Relaxed structures: In0.625Ga0.375P/In0.0625Ga0.9375As on In0.625Ga0.375P(001)

Each layer is strained to the substrate's lattice, and an alloy is one quasirandom cell.

Bulk In0.0625Ga0.9375As, strained in its (001) plane (In0.0625Ga0.9375As), relaxed in r2SCAN+rVV10:
{"group": "P-4m2", "cell": {"a": 8.084, "c": 11.291}, "sites": [["As", "4j", 0, 0.2483, 0.3771], ["As", "4j", 0, 0.2501, 0.8751], ["As", "4k", 0.2389, 0.5, 0.1323], ["As", "4k", 0.25, 0.5, 0.625], ["Ga", "1a", 0, 0, 0], ["Ga", "1c", 0.5, 0.5, 0.5], ["Ga", "1d", 0, 0, 0.5], ["Ga", "2g", 0, 0.5, 0.0005], ["Ga", "2g", 0, 0.5, 0.5002], ["Ga", "8l", 0.2479, 0.2481, 0.7479], ["In", "1b", 0.5, 0.5, 0]]}

A superlattice of the two layers (24 As, 29 Ga, 19 In and 24 P atoms), relaxed in r2SCAN:
96
Lattice="8.0836 0 0 0 8.0836 0 0 0 34.0913" pbc="T T T"
In 0.012 0 0.692
In 4.031 0 0.698
In 0.013 4.042 0.691
Ga 4.034 4.042 0.701
P 2.132 4.042 2.099
P 5.956 4.042 2.058
P 2.019 0 2.219
P 6.065 0 2.177
In 6.025 2.06 3.619
In 6.025 6.024 3.619
In 2.062 2.059 3.676
In 2.062 6.025 3.676
P 8.058 2.133 5.101
P 8.058 5.951 5.101
P 4.073 2.02 5.216
P 4.073 6.063 5.216
Ga 4.083 0 6.504
In 8.035 0 6.481
Ga 4.074 4.042 6.491
Ga 8.038 4.042 6.475
P 2.012 4.042 7.681
P 2.123 0 7.785
P 6.056 4.042 7.854
P 5.953 0 7.96
In 2.052 2.057 9.219
Ga 6.024 2.054 9.218
In 2.052 6.027 9.219
Ga 6.024 6.029 9.218
P 7.978 2.019 10.544
P 7.978 6.065 10.544
P 4.143 2.125 10.654
P 4.143 5.959 10.654
Ga 4.094 4.042 12.034
In 8.045 4.042 12.047
In 4.086 0 12.055
In 8.037 0 12.056
P 2.142 4.042 13.373
P 2.021 0 13.507
P 5.95 4.042 13.472
P 6.061 0 13.608
In 2.07 2.067 14.96
In 6.019 2.067 15.032
In 2.07 6.017 14.96
In 6.019 6.017 15.032
P 0.022 2.147 16.438
P 0.022 5.936 16.438
P 4.023 2.026 16.579
P 4.023 6.058 16.579
In 0.013 0 17.783
Ga 0.012 4.042 17.835
Ga 4.033 0 17.857
Ga 4.032 4.042 17.866
As 6.071 4.042 19.237
As 2.096 0 19.317
As 5.992 0 19.295
As 2.015 4.042 19.258
Ga 2.032 2.033 20.665
Ga 6.055 2.033 20.651
Ga 2.032 6.051 20.665
Ga 6.055 6.051 20.651
As 8.082 2.02 22.038
As 8.082 6.064 22.038
As 4.047 2.03 22.054
As 4.047 6.054 22.054
Ga 4.045 0 23.436
Ga 8.083 0 23.434
Ga 4.045 4.042 23.43
Ga 8.083 4.042 23.431
As 2.021 0 24.828
As 6.064 0 24.831
As 2.033 4.042 24.808
As 6.053 4.042 24.812
Ga 2.035 2.032 26.207
Ga 6.052 2.032 26.208
Ga 2.035 6.051 26.207
Ga 6.052 6.051 26.208
As 4.043 2.016 27.621
As 0.001 2.097 27.56
As 0.001 5.987 27.56
As 4.043 6.067 27.621
Ga 4.044 0 29.029
Ga 0 4.042 29.015
Ga 4.044 4.042 29.008
In 0 0 29.078
As 2.027 4.042 30.402
As 6.058 4.042 30.409
As 2.14 0 30.533
As 5.945 0 30.54
Ga 2.062 2.06 31.85
Ga 6.024 2.06 31.861
Ga 2.062 6.023 31.85
Ga 6.024 6.024 31.86
As 0.007 2.022 33.166
As 0.007 6.061 33.166
As 4.037 2.128 33.293
As 4.037 5.956 33.293
